Relaxed structures from a DFT study of the reaction H2O* → OH* + H* on Ru(10-15) precovered with 13.3 O per nm²

They can include metastable forms and reference structures, such as a clean host or a free molecule. Learned potentials proposed many of the starting structures, and made any amorphous part.

A slab (O18Ru80), relaxed in rev-vdW-DF2 with the first 40 atoms held:
98
Lattice="12.5651 0 0 -1.1695 10.7792 0 0 0 22.5" pbc="T T F"
Ru 6.883 0.747 6
Ru 6.591 3.442 6
Ru 6.299 6.136 6
Ru 6.006 8.831 6
Ru 0.308 0.034 6.134
Ru 0.016 2.728 6.134
Ru -0.276 5.423 6.134
Ru -0.569 8.118 6.134
Ru 4.544 1.856 6.804
Ru 4.252 4.551 6.804
Ru 3.96 7.246 6.804
Ru 3.667 9.941 6.804
Ru 10.535 1.143 6.937
Ru 10.242 3.838 6.937
Ru 9.95 6.533 6.937
Ru 9.657 9.227 6.937
Ru 2.498 0.271 7.607
Ru 2.205 2.966 7.607
Ru 1.913 5.661 7.607
Ru 1.621 8.355 7.607
Ru 8.196 2.252 7.741
Ru 7.903 4.947 7.741
Ru 7.611 7.642 7.741
Ru 7.318 10.337 7.741
Ru 0.159 1.381 8.411
Ru -0.134 4.075 8.411
Ru -0.426 6.77 8.411
Ru -0.718 9.465 8.411
Ru 6.149 0.667 8.544
Ru 5.857 3.362 8.544
Ru 5.564 6.057 8.544
Ru 5.272 8.752 8.544
Ru 10.385 2.49 9.214
Ru 10.092 5.185 9.214
Ru 9.8 7.88 9.214
Ru 9.508 10.574 9.214
Ru 3.81 1.777 9.348
Ru 3.518 4.471 9.348
Ru 3.225 7.166 9.348
Ru 2.933 9.861 9.348
Ru 8.339 0.895 10.002
Ru 8.077 3.603 10.036
Ru 7.761 6.304 9.979
Ru 7.471 8.988 9.988
Ru 1.762 0.209 10.109
Ru 1.183 5.564 10.102
Ru 0.909 8.27 10.124
Ru 1.484 2.888 10.168
Ru 5.968 2.007 10.843
Ru 5.661 4.699 10.825
Ru 5.083 10.124 10.828
Ru 11.988 1.297 10.907
Ru 11.662 3.987 10.915
Ru 11.402 6.7 10.927
Ru 5.387 7.386 10.85
Ru 11.116 9.371 10.933
Ru 3.103 8.524 11.594
Ru 3.982 0.414 11.664
Ru 9.69 2.455 11.741
Ru 3.709 3.134 11.69
Ru 9.406 5.076 11.745
Ru 3.388 5.834 11.66
Ru 9.094 7.819 11.796
Ru 8.847 10.47 11.804
Ru 0.979 7.022 12.407
Ru 0.711 9.507 12.4
Ru 1.541 1.499 12.46
Ru 7.361 3.522 12.548
Ru 1.215 4.278 12.482
Ru 6.997 6.219 12.502
Ru 6.68 8.871 12.528
Ru 7.641 0.845 12.595
O 9.568 1.105 13.19
Ru 11.83 2.706 13.182
O 8.853 6.379 13.162
O 8.511 9.063 13.235
Ru 11.029 10.639 13.228
O 2.829 0.227 13.275
O 2.557 3.015 13.288
Ru 11.544 5.403 13.253
O 2.247 5.773 13.28
Ru 11.391 8.055 13.295
Ru 4.71 7.357 13.39
Ru 5.317 1.955 13.52
Ru 5.034 4.657 13.493
Ru 4.374 10.02 13.475
O 7.208 2.181 14.002
O 6.921 4.874 13.965
O 0.737 8.255 13.98
O 6.248 10.158 13.981
O 0.405 1.412 14.167
O 0.135 4.148 14.23
O 11.121 6.561 14.607
O 10.816 9.466 14.617
O 4.914 0.529 14.724
O 4.659 3.274 14.738
O 4.502 6.024 14.723
O 4.019 8.575 14.676
